Relaxed point defects in TlSbGe3Te5 (Cm)

Each is one defect in a periodic cell, named by the atoms that it adds and removes. Nearby atoms may have rearranged, and its site needn't be the most stable one. Unless it was free, the lattice is the bulk crystal's, which may come from another functional.

One Tl vacancy (Ge15Sb5Te25Tl4, charge -1), relaxed in r2SCAN:
49
Lattice="-5.9867 0 9.4004 -7.6618 10.6607 -0.1201 -7.6618 -10.6607 -0.1201" pbc="T T T"
Tl -7.725 -6.44 -0.093
Tl -7.721 -2.133 -0.089
Tl -7.718 2.134 -0.114
Tl -7.718 6.447 -0.095
Te -9.958 -4.264 0.913
Te -9.97 0.009 0.91
Te -9.95 4.274 0.921
Te -2.28 -2.061 1.028
Te -2.276 2.062 1.018
Sb -11.892 -6.467 1.861
Sb -11.984 -2.128 1.901
Sb -11.992 2.138 1.893
Sb -11.9 6.466 1.86
Sb -4.277 0.007 2.015
Te -14.016 -0.009 2.687
Te -13.979 -4.28 2.769
Te -13.98 4.27 2.76
Te -6.314 -2.133 2.894
Te -6.331 2.137 2.896
Ge -8.787 -8.519 3.856
Ge -8.8 -4.269 3.872
Ge -8.781 4.265 3.882
Ge -8.774 8.524 3.887
Ge -8.724 -0.004 3.973
Te -18.147 -0.006 4.547
Te -10.506 -6.412 4.669
Te -10.502 -2.151 4.67
Te -10.492 2.126 4.689
Te -10.495 6.4 4.676
Ge -13.188 -0.001 5.362
Ge -13.177 -4.283 5.455
Ge -13.16 4.266 5.454
Ge -5.519 -2.124 5.609
Ge -5.538 2.102 5.593
Te -14.904 -2.148 6.208
Te -14.876 2.127 6.172
Te -7.225 -4.267 6.33
Te -7.236 4.242 6.334
Te -7.237 -0.02 6.416
Ge -17.216 -4.157 7.652
Ge -17.174 0.021 7.683
Ge -17.231 4.218 7.686
Ge -9.502 -2.111 7.803
Ge -9.525 2.16 7.781
Te -18.962 -2.066 8.271
Te -18.952 2.081 8.3
Te -11.262 -4.284 8.37
Te -11.244 -0.014 8.377
Te -11.257 4.273 8.357

One Ge vacancy (Ge14Sb5Te25Tl5, charge -2), relaxed in r2SCAN:
49
Lattice="-5.9867 0 9.4004 -7.6618 10.6607 -0.1201 -7.6618 -10.6607 -0.1201" pbc="T T T"
Tl -7.794 -2.028 -0.068
Tl -7.768 2.069 -0.087
Te -10.008 4.239 0.949
Te -9.99 -4.229 0.957
Te -2.282 -2.162 1.046
Te -2.25 2.153 1.05
Te -10.011 0.028 1.131
Sb -12.085 2.143 1.737
Sb -12.034 -2.148 1.772
Sb -11.937 -6.436 1.905
Sb -11.997 6.454 1.904
Sb -4.186 -0.001 2.048
Te -14.004 -4.308 2.78
Te -14.043 -0.013 2.765
Te -14.08 4.322 2.786
Te -6.287 -2.107 2.94
Te -6.289 2.096 2.929
Ge -8.727 -8.528 3.798
Ge -8.945 0.045 3.802
Ge -8.732 8.543 3.821
Ge -8.813 -4.275 3.893
Ge -8.815 4.282 3.915
Te -18.112 -0.011 4.505
Te -10.473 -6.44 4.689
Te -10.56 -2.163 4.729
Te -10.559 2.188 4.746
Te -10.469 6.425 4.71
Ge -13.131 -4.194 5.437
Ge -13.078 0.002 5.427
Ge -13.162 4.221 5.448
Ge -5.531 2.137 5.644
Ge -5.531 -2.135 5.681
Te -14.838 -2.101 6.201
Te -14.828 2.112 6.202
Te -7.217 4.257 6.349
Te -7.247 -4.265 6.377
Te -7.217 -0.01 6.418
Ge -9.51 -2.086 7.649
Ge -9.513 2.125 7.627
Ge -17.267 4.299 7.717
Ge -9.609 6.409 7.778
Te -18.903 -2.173 8.266
Te -11.225 -0.007 8.297
Te -18.916 2.138 8.28
Te -11.277 -4.199 8.385
Te -11.242 4.184 8.383
Tl -13.646 -6.399 9.263
Tl -13.642 6.359 9.252
Tl -5.984 0.004 9.392

One Sb vacancy (Ge15Sb4Te25Tl5, charge -3), relaxed in r2SCAN:
49
Lattice="-5.9867 0 9.4004 -7.6618 10.6607 -0.1201 -7.6618 -10.6607 -0.1201" pbc="T T T"
Tl -7.697 -2.104 -0.059
Tl -7.719 2.138 -0.068
Tl -7.835 -6.54 -0.014
Tl -0.098 -0.011 0.034
Tl -7.816 6.523 -0.02
Te -9.979 -4.281 0.889
Te -9.986 4.301 0.941
Te -2.433 -2.014 1.049
Te -9.935 0.005 1.001
Te -2.451 2.017 1.079
Sb -11.919 -6.474 1.917
Sb -11.957 -2.109 1.905
Sb -11.94 2.111 1.888
Sb -4.346 -4.157 2.055
Te -13.956 -0.011 2.741
Te -13.968 -4.276 2.793
Te -13.985 4.254 2.789
Te -6.447 -2.163 2.932
Te -6.504 2.158 2.955
Ge -8.563 -4.13 3.791
Ge -8.768 0.043 3.812
Ge -8.559 4.118 3.811
Ge -8.814 -8.573 3.898
Ge -8.836 8.588 3.923
Te -10.51 -6.471 4.638
Te -10.466 -2.154 4.621
Te -10.498 2.149 4.63
Te -18.142 -0.002 4.683
Te -10.553 6.468 4.674
Ge -13.139 -4.276 5.466
Ge -13.101 4.283 5.459
Ge -5.479 -2.161 5.568
Ge -13.018 -0.005 5.553
Ge -5.542 2.145 5.559
Te -14.827 -2.149 6.222
Te -14.825 2.123 6.215
Te -7.188 -4.29 6.357
Te -7.238 -0.018 6.356
Te -7.247 4.282 6.388
Ge -17.216 0.027 7.39
Ge -17.185 4.292 7.682
Ge -9.569 6.411 7.715
Ge -9.547 -2.066 7.808
Ge -9.532 2.115 7.807
Te -18.935 -2.123 8.21
Te -11.35 0.003 8.193
Te -18.89 2.123 8.192
Te -11.266 4.249 8.346
Te -11.277 -4.272 8.378

One Te vacancy (Ge15Sb5Te24Tl5, charge +2), relaxed in r2SCAN:
49
Lattice="-5.9867 0 9.4004 -7.6618 10.6607 -0.1201 -7.6618 -10.6607 -0.1201" pbc="T T T"
Tl -7.735 -2.052 -0.069
Tl -7.788 1.987 -0.058
Tl -7.755 6.358 -0.12
Tl -0.044 0.012 0.035
Te -10.003 -4.173 0.905
Te -9.98 4.182 0.911
Te -2.277 -2.129 1.048
Te -2.283 2.146 1.067
Sb -11.866 -6.431 1.873
Sb -4.382 -0.002 1.889
Sb -11.863 6.444 1.873
Sb -12.064 -2.153 1.974
Sb -12.051 2.156 1.981
Te -13.883 -4.168 2.757
Te -14.112 0 2.842
Te -13.876 4.166 2.757
Te -6.25 -2.18 2.864
Te -6.251 2.171 2.865
Ge -8.738 -8.521 3.908
Ge -8.857 -4.222 3.91
Ge -8.784 0.004 3.935
Ge -8.874 4.239 3.886
Ge -8.766 8.52 3.926
Te -18.14 -0.003 4.612
Te -10.506 -6.391 4.689
Te -10.525 -2.127 4.744
Te -10.523 2.133 4.744
Te -10.534 6.392 4.684
Ge -13.103 -4.245 5.521
Ge -13.244 -0.011 5.51
Ge -13.129 4.236 5.52
Ge -5.457 -2.173 5.589
Ge -5.472 2.167 5.58
Te -7.257 -0.007 6.228
Te -7.207 -4.284 6.301
Te -14.898 -2.17 6.272
Te -14.915 2.165 6.261
Te -7.19 4.283 6.275
Ge -17.331 0.01 7.263
Ge -17.196 4.253 7.644
Ge -17.233 -4.237 7.666
Ge -9.498 -2.158 7.747
Ge -9.491 2.189 7.764
Te -18.976 -2.138 8.163
Te -18.93 2.104 8.175
Te -11.198 0 8.341
Te -11.291 -4.217 8.382
Te -11.3 4.181 8.4
Tl -13.752 -6.361 9.262

One Te vacancy (Ge15Sb5Te24Tl5, charge -2), relaxed in r2SCAN:
49
Lattice="-5.9867 0 9.4004 -7.6618 10.6607 -0.1201 -7.6618 -10.6607 -0.1201" pbc="T T T"
Tl -7.966 -1.835 -0.062
Tl -7.708 -6.461 -0.042
Tl -15.353 0.019 0.015
Tl -7.87 2.03 -0.045
Tl -7.893 6.31 -0.029
Te -9.941 -4.28 0.86
Te -10.184 4.175 0.856
Te -2.44 -2.118 1.055
Te -2.404 2.182 1.168
Sb -10.534 0.388 1.253
Sb -11.882 -2.106 1.813
Sb -4.373 -4.302 1.941
Sb -4.415 4.2 1.987
Sb -4.378 0.017 2.072
Te -13.129 0.561 2.51
Te -6.391 -2.134 2.93
Te -6.43 2.166 2.884
Te -6.595 -6.378 3.01
Te -6.597 6.378 2.958
Ge -8.51 -4.505 3.761
Ge -8.969 -8.446 3.926
Ge -8.561 4.359 3.925
Ge -8.787 8.435 3.863
Ge -8.875 0.149 3.971
Te -10.589 -6.327 4.613
Te -10.459 6.422 4.645
Te -10.718 -10.636 4.702
Te -10.637 -1.997 4.729
Te -10.458 2.211 4.853
Ge -12.525 -0.068 5.363
Ge -13.251 -4.178 5.475
Ge -5.547 -2.115 5.609
Ge -13.44 4.33 5.585
Ge -5.275 2.027 5.716
Te -14.772 -1.976 6.131
Te -7.415 -4.157 6.411
Te -15.167 2.33 6.362
Te -7.238 4.315 6.429
Te -7.128 0.01 6.46
Ge -9.576 2.214 7.511
Ge -17.163 -4.295 7.639
Ge -17.155 4.163 7.563
Ge -9.667 -2.102 7.756
Ge -17.274 0.068 7.787
Te -11.415 -8.543 8.136
Te -18.961 -2.116 8.293
Te -11.335 0.078 8.284
Te -11.307 4.27 8.322
Te -11.489 -4.106 8.421

One Te vacancy (Ge15Sb5Te24Tl5, charge -4), loosely relaxed in r2SCAN:
49
Lattice="-5.9867 0 9.4004 -7.6618 10.6607 -0.1201 -7.6618 -10.6607 -0.1201" pbc="T T T"
Tl -15.314 -0.03 -0.168
Tl -7.736 -2.161 -0.098
Tl -7.668 6.349 -0.092
Tl -7.748 -6.317 -0.05
Tl -7.801 1.954 -0.037
Te -9.922 4.224 0.839
Te -10.032 -4.197 0.901
Te -10.081 -0.136 0.953
Te -9.878 8.497 0.969
Te -2.273 2.147 1.05
Sb -11.957 -6.357 1.915
Sb -11.87 6.341 1.89
Sb -4.207 -0.077 1.983
Sb -12.076 1.872 1.951
Te -14.081 -4.334 2.796
Te -6.233 -2.184 2.836
Sb -14.121 -0.121 2.78
Te -13.962 4.213 2.781
Te -6.256 2.079 2.889
Ge -15.996 1.778 3.569
Ge -8.479 4.362 3.776
Ge -8.67 8.526 3.84
Ge -8.872 -4.217 3.912
Ge -8.819 -0.053 3.886
Te -18.095 -0.022 4.489
Te -10.645 -6.28 4.648
Te -10.512 2.022 4.647
Te -10.396 6.322 4.59
Te -10.477 -2.133 4.796
Ge -12.999 -4.402 5.396
Ge -13.177 -0.028 5.398
Ge -13.127 4.209 5.457
Ge -5.311 -2.167 5.638
Ge -5.348 2.093 5.572
Te -14.884 -2.161 6.238
Te -7.149 -4.296 6.32
Te -7.105 -0.043 6.322
Te -14.868 2.141 6.252
Te -7.106 4.189 6.329
Ge -9.498 -2.137 7.516
Ge -17.132 -0.081 7.637
Ge -17.146 4.238 7.646
Ge -17.156 -4.228 7.675
Ge -9.489 2.109 7.731
Te -18.959 -2.17 8.057
Te -18.891 2.068 8.204
Te -11.217 -4.28 8.318
Te -11.178 -0.035 8.311
Te -11.23 4.217 8.332

One Te vacancy (Ge15Sb5Te24Tl5, charge -3, atomic moments summing to 0.5 μB), relaxed in r2SCAN:
49
Lattice="-5.9867 0 9.4004 -7.6618 10.6607 -0.1201 -7.6618 -10.6607 -0.1201" pbc="T T T"
Tl -7.672 -10.615 -0.076
Tl -7.735 -6.347 -0.083
Tl -7.762 2.128 -0.038
Tl -7.842 6.343 -0.021
Tl -8.018 -1.776 0.073
Te -9.984 -4.202 0.885
Te -10.101 4.206 0.906
Sb -10.198 0.297 1.049
Te -2.334 -2.08 1.096
Te -2.345 2.191 1.151
Sb -12.021 -1.887 1.815
Sb -11.948 -6.481 1.86
Sb -11.913 6.4 1.902
Sb -4.356 0.027 2.079
Te -14.085 -0.008 2.848
Te -6.316 -2.136 2.903
Te -6.319 2.166 2.914
Te -6.585 -6.376 2.988
Te -6.599 6.429 3.009
Ge -16.102 -2.154 3.626
Ge -8.526 -4.457 3.803
Ge -8.825 -8.408 3.927
Ge -9.093 0.14 3.867
Ge -8.788 4.365 3.936
Te -10.526 -6.305 4.647
Te -18.346 0.075 4.599
Te -10.523 6.412 4.622
Te -10.716 -1.983 4.738
Te -10.637 2.2 4.813
Ge -13.313 -4.229 5.54
Ge -13.001 -0.08 5.46
Ge -13.292 4.288 5.488
Ge -5.497 -2.09 5.614
Ge -5.117 1.911 5.681
Te -14.9 -2.087 6.323
Te -7.116 0.007 6.337
Te -14.956 2.188 6.3
Te -7.318 -4.199 6.398
Te -7.384 4.339 6.448
Ge -9.651 2.178 7.47
Ge -17.068 -4.342 7.611
Ge -9.642 -2.077 7.63
Ge -17.198 4.325 7.645
Ge -17.223 0.121 7.708
Te -19.012 2.19 8.081
Te -18.936 -2.061 8.257
Te -11.274 4.258 8.331
Te -11.329 -4.18 8.376
Te -11.35 0 8.357

One interstitial Tl atom (Ge15Sb5Te25Tl6, charge +1), relaxed in r2SCAN:
51
Lattice="-5.9867 0 9.4004 -7.6618 10.6607 -0.1201 -7.6618 -10.6607 -0.1201" pbc="T T T"
Tl -7.741 -10.558 -0.108
Tl -7.78 6.464 -0.109
Tl -7.755 -6.392 -0.031
Tl -7.732 2.048 -0.046
Te -10.119 -4.276 0.83
Te -9.997 -0.108 0.863
Te -2.433 2.175 0.935
Te -9.939 4.25 0.919
Te -2.343 -2.049 1.01
Sb -12.092 -2.102 1.736
Sb -11.898 -6.42 1.848
Sb -4.381 -0.04 1.915
Sb -11.95 2.111 1.864
Sb -11.905 6.407 1.867
Te -13.926 4.205 2.741
Te -6.286 -2.16 2.847
Te -14.005 0.007 2.758
Te -14.138 -4.211 2.853
Te -6.4 2.069 2.97
Ge -16.164 2.045 3.641
Ge -8.731 8.451 3.74
Ge -8.657 -4.101 3.764
Ge -8.764 0.069 3.818
Ge -8.822 4.267 4.064
Te -10.075 -6.399 4.354
Te -18.203 0.026 4.465
Te -10.577 -2.168 4.628
Te -10.589 2.05 4.615
Te -10.543 6.428 4.592
Ge -13.038 -3.646 5.317
Ge -5.211 1.519 5.418
Ge -13.119 0.061 5.493
Ge -13.131 4.249 5.469
Ge -5.468 -2.217 5.565
Tl -12.61 -6.378 5.994
Te -15.003 -1.971 6.204
Te -14.872 2.146 6.201
Te -7.214 -4.316 6.268
Te -7.226 -0.143 6.295
Te -7.931 4.345 6.68
Ge -17.226 -0.022 7.626
Ge -9.616 -2.101 7.661
Ge -9.646 2.273 7.669
Ge -17.023 4.276 7.709
Ge -9.641 6.343 7.721
Te -18.863 2.142 8.213
Te -19.109 -2.023 8.265
Te -11.425 -0.112 8.305
Te -11.184 -4.315 8.353
Te -11.445 4.262 8.404
Tl -13.698 -2.254 9.252

One interstitial Tl atom (Ge15Sb5Te25Tl6, charge +3), relaxed in r2SCAN:
51
Lattice="-5.9867 0 9.4004 -7.6618 10.6607 -0.1201 -7.6618 -10.6607 -0.1201" pbc="T T T"
Tl -15.312 -0.014 -0.188
Tl -7.671 -6.379 -0.062
Tl -7.639 -2.17 -0.07
Tl -7.646 6.391 -0.087
Te -9.993 -4.264 0.876
Te -2.347 -2.113 1.018
Te -9.889 -0.043 0.991
Te -2.293 2.127 0.989
Te -9.928 4.316 1.007
Sb -11.851 -6.405 1.841
Sb -11.951 -2.156 1.924
Sb -11.945 6.432 1.913
Sb -4.209 -0.013 1.993
Sb -11.831 2.129 2.138
Te -13.987 -4.276 2.801
Te -13.933 0.006 2.794
Te -6.504 2.153 2.769
Te -13.906 4.219 2.79
Te -6.317 -2.101 2.932
Ge -16.1 2.11 3.62
Ge -16.136 -2.321 3.727
Ge -8.514 -4.066 3.869
Ge -8.831 -0.048 3.906
Ge -8.904 4.325 3.912
Te -10.177 -6.337 4.431
Te -17.927 -0.087 4.356
Te -10.542 6.465 4.642
Te -10.472 -2.193 4.674
Te -10.527 2.111 4.783
Ge -6.434 2.156 5.377
Ge -13.125 -4.289 5.499
Ge -13.061 -0.025 5.517
Ge -13.054 4.251 5.498
Ge -5.414 -2.134 5.6
Tl -11.561 -8.494 5.828
Te -14.811 -2.179 6.227
Te -14.8 2.102 6.181
Te -7.125 -4.254 6.321
Te -7.424 -0.087 6.414
Te -7.475 4.384 6.413
Ge -17.195 -4.23 7.678
Ge -9.564 -2.113 7.768
Ge -17.01 -0.04 7.831
Ge -9.552 2.131 7.788
Ge -17.019 4.339 7.816
Te -11.223 -4.314 8.334
Te -18.88 -2.099 8.273
Te -11.298 -0.022 8.332
Te -11.259 4.261 8.345
Te -18.704 2.115 8.533
Tl -13.733 2.149 9.225

One interstitial Tl atom (Ge15Sb5Te25Tl6, charge -1), loosely relaxed in r2SCAN:
51
Lattice="-5.9867 0 9.4004 -7.6618 10.6607 -0.1201 -7.6618 -10.6607 -0.1201" pbc="T T T"
Tl -7.832 -2.327 -0.072
Tl -7.919 2.267 -0.092
Tl -7.761 10.432 -0.095
Te -10.002 -4.47 0.938
Te -9.937 -0.095 0.991
Te -2.391 1.963 1.044
Te -10.039 4.239 1.215
Te -2.518 -2.14 1.277
Sb -11.984 -2.238 1.83
Sb -12.001 1.969 1.769
Sb -4.339 4.159 1.88
Sb -4.486 -4.395 2.005
Sb -4.506 -0.015 2.016
Te -14.05 4.047 2.734
Te -14.06 -4.368 2.794
Te -13.991 -0.184 2.767
Te -6.48 -2.184 2.913
Te -6.523 2.113 2.958
Ge -8.611 -0.114 3.747
Ge -8.849 -8.647 3.776
Ge -8.672 -4.405 3.81
Ge -8.811 4.116 3.892
Ge -8.761 8.38 4
Te -10.52 -6.513 4.547
Te -10.333 -2.233 4.725
Te -18.16 -0.101 4.68
Te -10.49 1.946 4.722
Te -10.488 6.257 4.79
Ge -12.872 3.997 5.289
Ge -5.205 -2.302 5.423
Ge -13.106 -0.175 5.438
Ge -13.216 -4.395 5.467
Ge -5.437 2.118 5.538
Te -14.493 6.151 6.025
Te -14.722 1.937 6.134
Te -14.902 -2.274 6.283
Te -6.882 -0.215 6.274
Te -7.212 4.142 6.415
Ge -9.534 -0.918 7.137
Tl -16.909 4.133 7.432
Ge -17.245 -0.138 7.537
Ge -9.77 1.789 7.602
Ge -9.519 6.203 7.662
Ge -8.865 -3.155 8.145
Te -18.867 -2.33 8.258
Te -19 1.843 8.316
Te -11.349 4.179 8.321
Te -11.361 -4.252 8.552
Te -11.736 0.065 8.658
Tl -13.675 -6.575 9.264
Tl -13.823 6.228 9.261

One interstitial Tl atom (Ge15Sb5Te25Tl6, charge -3), loosely relaxed in r2SCAN:
51
Lattice="-5.9867 0 9.4004 -7.6618 10.6607 -0.1201 -7.6618 -10.6607 -0.1201" pbc="T T T"
Tl -7.651 2.247 -0.099
Tl -7.72 6.426 -0.044
Te -9.966 -4.236 0.72
Te -10.019 -0.014 0.794
Te -2.44 -2.026 0.923
Te -2.447 2.186 0.894
Te -9.943 4.27 1.127
Tl -4.713 4.366 1.394
Sb -11.837 -2.16 1.68
Sb -12.065 2.131 1.72
Sb -4.322 0.151 1.941
Sb -4.337 -4.157 1.977
Te -6.406 -6.4 2.704
Te -13.993 -0.056 2.676
Te -6.33 -2.096 2.87
Te -6.737 1.902 3.073
Te -6.848 6.599 3.091
Ge -16.008 2.005 3.594
Ge -8.407 -4.192 3.799
Ge -16.314 -2.123 3.773
Ge -8.695 0.001 3.856
Ge -8.702 4.562 3.9
Sb -12.029 -6.386 4.308
Te -10.689 -10.311 4.606
Te -10.66 -2.51 4.583
Te -10.659 1.951 4.561
Te -10.64 6.538 4.587
Te -9.453 -6.463 5.102
Ge -12.848 4.249 5.305
Ge -12.725 0.052 5.356
Ge -13.01 -4.205 5.585
Ge -5.462 -2.01 5.625
Ge -5.246 1.995 5.579
Te -14.541 2.019 6.083
Te -14.62 6.419 6.142
Te -15.225 -2.019 6.357
Te -7.55 -0.239 6.431
Te -7.531 4.396 6.498
Ge -16.971 -4.193 7.366
Ge -17.142 -0.122 7.392
Ge -9.573 2.29 7.437
Ge -9.552 -1.983 7.509
Te -11.461 4.304 7.747
Ge -17.257 4.384 7.868
Te -19.036 -2.069 8.108
Te -11.355 0.034 8.114
Te -18.997 2.205 8.12
Te -11.482 -4.317 8.252
Tl -13.721 -6.447 9.211
Tl -13.672 -2.099 9.25
Tl -6.045 0.081 9.377

One interstitial Tl atom (Ge15Sb5Te25Tl6, charge +2, atomic moments summing to 0.7 μB), loosely relaxed in r2SCAN:
51
Lattice="-5.9867 0 9.4004 -7.6618 10.6607 -0.1201 -7.6618 -10.6607 -0.1201" pbc="T T T"
Tl -7.73 2.092 -0.099
Tl -7.793 -6.397 0.013
Te -10.077 -4.259 0.837
Te -9.989 -0.058 0.883
Te -2.433 2.151 0.964
Te -9.932 4.246 0.954
Te -2.336 -2.065 1.054
Sb -12.081 -2.073 1.689
Sb -11.922 -6.4 1.818
Sb -4.383 -0.057 1.919
Sb -11.967 2.118 1.9
Sb -11.919 6.401 1.898
Te -14.026 0.023 2.73
Te -14.136 -4.193 2.804
Te -6.31 -2.182 2.845
Te -13.958 4.223 2.758
Te -6.422 2.073 2.934
Ge -16.271 2.027 3.664
Ge -8.739 8.424 3.731
Ge -8.69 -4.078 3.762
Ge -8.743 0.097 3.779
Ge -8.795 4.246 4.031
Te -10.158 -6.357 4.342
Te -18.255 0.036 4.498
Te -10.574 -2.142 4.634
Te -10.564 2.066 4.61
Te -10.503 6.405 4.637
Ge -12.988 -3.666 5.234
Ge -13.142 0.092 5.447
Ge -5.26 1.576 5.379
Ge -13.187 4.258 5.464
Ge -5.478 -2.234 5.572
Tl -12.526 -6.33 6.174
Te -14.914 -2.02 6.178
Te -14.915 2.139 6.197
Te -7.252 -4.307 6.263
Te -7.2 -0.143 6.276
Te -7.873 4.095 6.648
Ge -9.601 -2.111 7.637
Ge -17.221 0.043 7.601
Ge -9.529 6.314 7.653
Ge -9.71 2.22 7.765
Ge -17.016 4.283 7.78
Te -19.013 -2.071 8.208
Te -11.417 -0.123 8.309
Te -18.87 2.16 8.277
Te -11.176 -4.297 8.414
Te -11.406 4.298 8.39
Tl -13.782 6.47 9.247
Tl -13.722 -2.194 9.278
Tl -6.048 0.049 9.365

One interstitial Tl atom (Ge15Sb5Te25Tl6, charge -2, atomic moments summing to 0.6 μB), loosely relaxed in r2SCAN:
51
Lattice="-5.9867 0 9.4004 -7.6618 10.6607 -0.1201 -7.6618 -10.6607 -0.1201" pbc="T T T"
Tl -7.654 2.238 -0.117
Tl -7.689 6.43 -0.076
Te -9.917 -4.201 0.735
Te -10.018 -0.019 0.806
Te -2.359 2.155 0.906
Te -2.426 -2.043 0.959
Te -9.965 4.286 1.034
Tl -4.52 4.357 1.467
Sb -11.857 -2.155 1.676
Sb -12.047 2.129 1.752
Sb -4.314 0.112 1.918
Sb -4.318 -4.183 1.972
Te -14.041 4.245 2.643
Te -13.962 -0.055 2.692
Te -6.306 -2.09 2.856
Te -6.76 1.9 3.026
Te -6.848 6.583 3.092
Ge -16.019 2 3.571
Ge -8.448 -4.146 3.779
Ge -8.721 0.025 3.859
Ge -8.716 4.485 3.915
Ge -8.689 8.509 3.896
Sb -12.181 -6.392 4.356
Te -10.707 -10.334 4.581
Te -10.673 -2.462 4.553
Te -10.667 1.99 4.577
Te -10.642 6.502 4.599
Te -9.529 -6.442 4.959
Ge -12.789 0.082 5.365
Ge -12.932 4.264 5.362
Ge -13.039 -4.078 5.532
Ge -5.326 1.901 5.512
Ge -5.455 -2.035 5.595
Te -14.603 2.052 6.113
Te -14.676 6.427 6.152
Te -15.216 -1.99 6.346
Te -7.522 -0.233 6.421
Te -7.547 4.374 6.482
Ge -16.963 -4.159 7.387
Ge -17.15 -0.07 7.427
Ge -9.522 2.288 7.506
Ge -9.552 -1.996 7.558
Ge -17.24 4.337 7.791
Te -11.421 4.315 7.878
Te -18.982 -2.086 8.099
Te -19.007 2.182 8.124
Te -11.415 -4.322 8.232
Te -11.322 0.045 8.157
Tl -13.709 -6.424 9.207
Tl -13.641 -2.07 9.227
Tl -6.029 0.027 9.361

One interstitial Ge atom (Ge16Sb5Te25Tl5, charge +2), relaxed in r2SCAN:
51
Lattice="-5.9867 0 9.4004 -7.6618 10.6607 -0.1201 -7.6618 -10.6607 -0.1201" pbc="T T T"
Tl -7.705 -6.374 -0.069
Tl -7.71 -2.076 -0.092
Tl -0.053 -0.033 0.02
Te -10.203 4.284 0.775
Te -9.96 -4.244 0.908
Te -9.952 0.056 0.933
Te -2.282 -2.176 1.04
Te -2.293 2.131 1.042
Sb -11.791 -6.4 1.845
Sb -11.897 -2.014 1.826
Sb -4.411 -4.267 1.946
Sb -12.069 2.137 1.852
Sb -4.201 -0.117 1.977
Ge -7.626 4.262 2.116
Te -14.022 -0.034 2.761
Te -14.022 4.256 2.765
Te -13.907 -4.143 2.876
Te -6.38 -2.106 2.904
Te -6.217 2 2.974
Ge -8.828 -8.542 3.844
Ge -8.769 -4.243 3.861
Ge -8.69 -0.052 3.861
Ge -8.724 8.52 3.868
Ge -8.943 4.232 4.28
Te -10.507 -6.401 4.617
Te -18.17 -0.028 4.561
Te -10.454 -2.133 4.687
Te -10.505 2.087 4.725
Te -10.514 6.376 4.691
Ge -13.2 -0.002 5.476
Ge -13.165 4.246 5.473
Ge -13.159 -4.203 5.564
Ge -5.517 -2.148 5.581
Ge -5.433 2.041 5.641
Te -14.915 2.119 6.19
Te -7.234 -4.306 6.329
Te -14.916 -2.11 6.259
Te -7.196 4.232 6.349
Te -7.207 -0.057 6.353
Ge -9.601 -6.352 7.638
Ge -17.172 -4.223 7.603
Ge -17.174 0.053 7.608
Ge -9.508 -2.094 7.672
Ge -9.534 2.161 7.712
Te -18.886 -2.129 8.224
Te -18.951 2.097 8.243
Te -11.274 -4.222 8.329
Te -11.221 -0.002 8.337
Te -11.23 4.265 8.309
Tl -13.682 2.102 9.169
Tl -13.682 6.459 9.198

One interstitial Ge atom (Ge16Sb5Te25Tl5, charge +4), loosely relaxed in r2SCAN:
51
Lattice="-5.9867 0 9.4004 -7.6618 10.6607 -0.1201 -7.6618 -10.6607 -0.1201" pbc="T T T"
Tl -7.681 -2.087 -0.107
Tl -15.259 -0.05 -0.058
Tl -7.672 2.09 -0.109
Tl -7.725 6.352 -0.09
Te -10.002 -4.192 1.002
Te -10.088 -0.002 0.994
Te -10.018 4.203 0.956
Te -2.328 -2.129 1.065
Te -2.284 2.107 1.065
Sb -11.827 6.283 1.731
Sb -11.795 -6.3 1.763
Sb -12.201 -2.193 1.817
Sb -12.226 2.195 1.844
Sb -4.231 0.007 1.857
Te -14.028 -4.347 2.791
Te -14.11 4.291 2.764
Te -14.09 -0.015 2.86
Te -6.344 -2.171 2.973
Te -6.281 2.138 2.953
Ge -9.75 0.014 3.606
Ge -8.759 -8.488 3.91
Ge -8.824 -4.221 3.905
Ge -7.358 -0.002 3.948
Ge -8.846 4.277 3.884
Ge -8.779 8.532 3.948
Te -18.15 -0.006 4.615
Te -10.507 -6.397 4.708
Te -10.745 -2.193 4.723
Te -10.75 2.201 4.739
Te -10.492 6.374 4.734
Ge -13.216 -4.249 5.453
Ge -13.252 4.251 5.452
Ge -12.951 -8.369 5.591
Ge -13.252 0.01 5.55
Ge -12.968 8.359 5.603
Te -14.922 -2.163 6.269
Te -14.947 2.136 6.286
Te -7.215 4.257 6.349
Te -7.234 -4.281 6.4
Te -6.916 -0.026 6.521
Ge -17.331 0.042 7.385
Ge -17.162 4.252 7.506
Ge -9.501 6.417 7.587
Ge -9.476 -2.153 7.727
Ge -9.487 2.184 7.711
Te -18.947 -2.184 8.128
Te -18.968 2.144 8.178
Te -11.202 4.266 8.34
Te -11.201 -4.304 8.38
Te -11.219 -0.01 8.352
Tl -13.761 -6.333 9.261

One interstitial Ge atom (Ge16Sb5Te25Tl5, charge -2), loosely relaxed in r2SCAN:
51
Lattice="-5.9867 0 9.4004 -7.6618 10.6607 -0.1201 -7.6618 -10.6607 -0.1201" pbc="T T T"
Tl -7.738 -10.51 -0.118
Tl -7.763 -2.247 -0.114
Tl -7.686 2.189 -0.045
Tl -7.742 6.441 -0.017
Te -10.157 -4.401 0.927
Te -10.016 -0.094 0.887
Te -2.394 -1.999 1.015
Te -2.568 2.298 1.161
Te -9.939 4.261 1.16
Sb -12.049 -2.143 1.755
Sb -12.046 2.144 1.763
Sb -11.982 6.441 1.883
Sb -4.376 0.041 2.007
Sb -4.604 4.216 1.965
Te -14.023 -0.034 2.735
Te -13.988 4.264 2.676
Te -6.336 -2.114 2.905
Te -6.699 1.914 3.063
Te -6.767 6.533 3.065
Ge -16.142 1.984 3.661
Ge -8.535 -4.151 3.878
Ge -8.677 8.491 3.925
Ge -8.766 -0.017 3.951
Ge -8.823 4.385 3.969
Ge -12.081 -6.454 4.491
Te -10.63 6.481 4.644
Te -10.659 -10.375 4.656
Te -10.689 -2.465 4.681
Te -10.65 1.991 4.671
Te -9.587 -6.446 5.028
Ge -12.91 4.257 5.445
Ge -13.052 -4.319 5.488
Ge -12.996 -0.047 5.512
Ge -5.24 2 5.516
Ge -5.53 -2.016 5.651
Te -14.663 2.037 6.207
Te -14.688 6.423 6.206
Te -15.182 -2.019 6.373
Te -7.551 -0.209 6.464
Te -7.576 4.352 6.565
Ge -9.661 2.294 7.443
Ge -17.056 -4.339 7.495
Ge -9.6 -2.023 7.539
Ge -17.095 -0.108 7.518
Ge -17.147 4.355 7.805
Te -11.458 4.305 7.953
Te -19.064 -2.042 8.232
Te -11.421 -0.038 8.213
Te -18.901 2.201 8.159
Te -11.382 -4.356 8.274
Tl -13.695 -6.461 9.257
